Relaxed crystal structures

Pd8In2As (P4/mmm), relaxed in r2SCAN:
{"group": "P4/mmm", "cell": {"a": 4.012, "c": 11.005}, "sites": [["Pd", "2e", 0, 0.5, 0.5], ["Pd", "2g", 0, 0, 0.3189], ["Pd", "4i", 0, 0.5, 0.1348], ["In", "2h", 0.5, 0.5, 0.3196], ["As", "1a", 0, 0, 0]]}

Pd8In2Te (P4/mmm), relaxed in r2SCAN:
{"group": "P4/mmm", "cell": {"a": 4.059, "c": 11.298}, "sites": [["Pd", "2e", 0, 0.5, 0.5], ["Pd", "2g", 0, 0, 0.3265], ["Pd", "4i", 0, 0.5, 0.1531], ["In", "2h", 0.5, 0.5, 0.329], ["Te", "1a", 0, 0, 0]]}

Pt8Ga2As (P4/mmm), relaxed in r2SCAN:
{"group": "P4/mmm", "cell": {"a": 3.93, "c": 11.006}, "sites": [["Pt", "2e", 0, 0.5, 0.5], ["Pt", "2g", 0, 0, 0.3237], ["Pt", "4i", 0, 0.5, 0.1459], ["Ga", "2h", 0.5, 0.5, 0.3241], ["As", "1a", 0, 0, 0]]}

Pd8In2Sb (P4/mmm), relaxed in r2SCAN:
{"group": "P4/mmm", "cell": {"a": 4.048, "c": 11.306}, "sites": [["Pd", "2e", 0, 0.5, 0.5], ["Pd", "2g", 0, 0, 0.3257], ["Pd", "4i", 0, 0.5, 0.1507], ["In", "2h", 0.5, 0.5, 0.3268], ["Sb", "1a", 0, 0, 0]]}

Pd8Sn2Ge (P4/mmm), relaxed in r2SCAN:
{"group": "P4/mmm", "cell": {"a": 4.01, "c": 11.005}, "sites": [["Pd", "2e", 0, 0.5, 0.5], ["Pd", "2g", 0, 0, 0.3203], ["Pd", "4i", 0, 0.5, 0.1356], ["Sn", "2h", 0.5, 0.5, 0.3163], ["Ge", "1a", 0, 0, 0]]}

Pd8GaSn2 (P4/mmm), relaxed in r2SCAN:
{"group": "P4/mmm", "cell": {"a": 4.035, "c": 10.905}, "sites": [["Pd", "2e", 0, 0.5, 0.5], ["Pd", "2g", 0, 0, 0.3221], ["Pd", "4i", 0, 0.5, 0.1378], ["Sn", "2h", 0.5, 0.5, 0.3139], ["Ga", "1a", 0, 0, 0]]}
